Relaxed structures: In0.25Ga0.75As0.0625P0.9375/In0.25Al0.75As0.1875P0.8125 on In0.125Al0.875As(110)

Each layer is strained to the substrate's lattice, and an alloy is one quasirandom cell.

Bulk In0.25Ga0.75As0.0625P0.9375, strained in its (110) plane (1 As, 12 Ga, 4 In and 15 P atoms), relaxed in r2SCAN+rVV10:
32
Lattice="8.0865 0 0 0 11.436 0 0 0 7.7536" pbc="T T T"
In 8.072 5.667 0.945
P 2.032 9.915 0.879
P 2.126 4.237 0.978
P 5.963 4.211 0.967
Ga 4.064 5.681 0.959
P 6.053 9.827 0.978
In 4.063 11.431 0.956
In 8.066 11.39 0.998
P 4.139 7.051 2.92
P -0.001 1.529 2.993
P 4.045 1.507 3.005
Ga 2.042 2.875 2.957
Ga 6.046 2.872 2.959
P 7.986 7.134 3.006
In 2.043 8.509 2.96
Ga 6.04 8.519 2.961
Ga 8.073 0.004 4.83
P 2.027 4.361 4.839
P 6.043 10.036 4.84
Ga 4.054 0.026 4.858
P 6.059 4.336 4.856
Ga 4.062 5.689 4.853
Ga 8.067 5.696 4.863
P 2.038 10.124 4.919
P 4.054 1.529 6.686
As 8.075 1.56 6.713
Ga 2.086 2.917 6.74
Ga 6.001 2.907 6.741
P 0.005 7.22 6.679
Ga 2.037 8.55 6.721
Ga 6.053 8.534 6.733
P 4.043 7.132 6.763

Bulk In0.25Al0.75As0.1875P0.8125, strained in its (110) plane (12 Al, 3 As, 4 In and 13 P atoms), relaxed in r2SCAN+rVV10:
32
Lattice="8.0865 0 0 0 11.436 0 0 0 7.8233" pbc="T T T"
P 6.049 4.283 0.949
Al 4.079 5.73 0.948
Al 8.052 5.691 0.916
P 2.137 10.016 0.875
In 8.043 11.349 0.932
P 2.035 4.481 0.957
P 5.945 9.885 0.966
Al 4.088 11.405 0.956
P 4.139 1.369 2.925
In 2.081 2.91 2.936
Al 6.007 2.905 2.943
P 4.145 7.056 2.938
As 7.983 7.087 2.927
Al 6.003 8.531 2.911
As 7.997 1.459 3.019
In 2.074 8.562 2.955
Al 4.049 0.011 4.911
P 6.037 4.302 4.915
P 2.038 4.499 4.905
Al 4.081 5.733 4.915
Al 8.043 5.703 4.949
As 6.054 9.976 4.903
Al 0.001 11.409 4.947
P 2.035 10.104 5
P 7.986 1.474 6.763
In 2.048 2.862 6.837
Al 6.043 2.86 6.831
P 4.048 7.151 6.836
Al 2.05 8.551 6.832
P 4.151 1.389 6.854
P 8.083 7.175 6.851
Al 6.041 8.492 6.868

A superlattice of the two layers (24 Al, 8 As, 24 Ga, 16 In and 56 P atoms), relaxed in r2SCAN:
128
Lattice="8.0865 0 0 0 11.436 0 0 0 31.1539" pbc="T T T"
P 5.974 4.175 0.943
P 2.02 9.916 0.857
In 4.078 11.397 0.949
Ga 4.083 5.668 0.99
In 8.06 5.676 0.962
P 6.068 9.803 1.012
In 8.053 11.402 0.976
P 2.123 4.292 1.122
P 4.152 7.056 2.937
P 0.006 1.522 2.992
P 4.049 1.493 3.003
Ga 2.047 2.871 3.023
Ga 6.052 2.864 2.96
P 7.986 7.136 3.029
In 2.046 8.511 2.953
Ga 6.05 8.522 3.004
Ga 8.079 -0.001 4.835
Ga 4.058 0.023 4.873
P 6.06 4.328 4.864
P 2.033 4.356 4.89
Ga 4.065 5.689 4.869
Ga 8.071 5.691 4.887
P 6.048 10.038 4.871
P 2.043 10.115 4.926
P 4.057 1.521 6.713
As 8.081 1.557 6.719
P 0.006 7.215 6.708
Ga 2.04 8.548 6.739
Ga 2.091 2.913 6.775
Ga 6.004 2.903 6.756
P 4.048 7.131 6.778
Ga 6.055 8.533 6.756
P 5.965 4.208 8.739
Ga 4.068 5.68 8.724
In 8.075 5.666 8.738
P 2.033 9.911 8.655
P 2.131 4.237 8.752
P 6.056 9.826 8.751
In 4.065 11.429 8.751
In 8.067 11.388 8.757
P 0.001 1.532 10.749
Ga 2.043 2.875 10.718
Ga 6.046 2.871 10.737
P 4.141 7.051 10.681
In 2.044 8.508 10.742
Ga 6.042 8.519 10.732
P 4.044 1.503 10.814
P 7.986 7.129 10.811
Ga 8.072 0.014 12.586
P 6.052 4.326 12.643
P 2.031 4.355 12.586
Ga 4.06 5.69 12.612
P 6.05 10.044 12.599
Ga 4.052 0.032 12.689
Ga 8.066 5.7 12.681
P 2.026 10.123 12.704
As 8.076 1.564 14.473
Ga 2.083 2.921 14.482
Ga 6 2.911 14.547
P 4.048 7.169 14.495
Ga 2.041 8.571 14.528
Ga 6.042 8.555 14.485
P 4.051 1.49 14.585
P 8.078 7.198 14.55
P 2.042 4.428 16.321
Al 4.066 5.742 16.426
Al 8.06 5.685 16.4
P 5.933 9.916 16.439
P 2.146 10.02 16.405
Al 4.071 0.008 16.467
P 6.039 4.318 16.477
In 8.055 11.342 16.469
P 4.136 1.384 18.435
In 2.076 2.922 18.373
P 4.137 7.051 18.426
As 7.986 7.085 18.408
Al 5.996 8.53 18.372
As 7.992 1.473 18.537
Al 6.002 2.915 18.451
In 2.075 8.561 18.468
Al 4.047 0.011 20.403
P 6.036 4.31 20.416
P 2.035 4.5 20.363
Al 4.079 5.735 20.406
Al 8.042 5.708 20.431
As 6.052 9.971 20.377
P 2.031 10.111 20.502
Al 8.083 11.414 20.453
P 4.151 1.393 22.333
P 7.982 1.475 22.269
In 2.046 2.866 22.308
Al 6.042 2.862 22.323
P 4.044 7.151 22.329
P 8.083 7.176 22.329
Al 2.048 8.552 22.324
Al 6.04 8.491 22.351
Al 8.051 5.69 24.21
P 2.137 10.018 24.185
Al 4.088 11.405 24.246
P 6.048 4.285 24.259
P 2.033 4.476 24.269
Al 4.076 5.728 24.266
P 5.943 9.884 24.276
In 8.042 11.349 24.259
P 4.141 1.373 26.197
Al 6.007 2.905 26.249
As 7.98 7.09 26.207
Al 5.998 8.529 26.225
In 2.079 2.91 26.263
P 4.142 7.051 26.26
In 2.073 8.558 26.258
As 7.994 1.454 26.352
Al 4.046 0.005 28.162
P 6.043 4.312 28.211
P 2.034 4.503 28.243
Al 4.083 5.734 28.244
Al 8.043 5.702 28.216
As 6.042 9.966 28.23
P 2.043 10.102 28.298
Al 8.084 11.396 28.277
P 4.144 1.436 30.028
P 7.981 1.467 30.091
Al 6.04 2.852 30.105
P 0.005 7.202 30.059
Al 2.044 8.53 30.112
In 2.04 2.866 30.18
P 4.045 7.118 30.193
Al 6.049 8.473 30.2
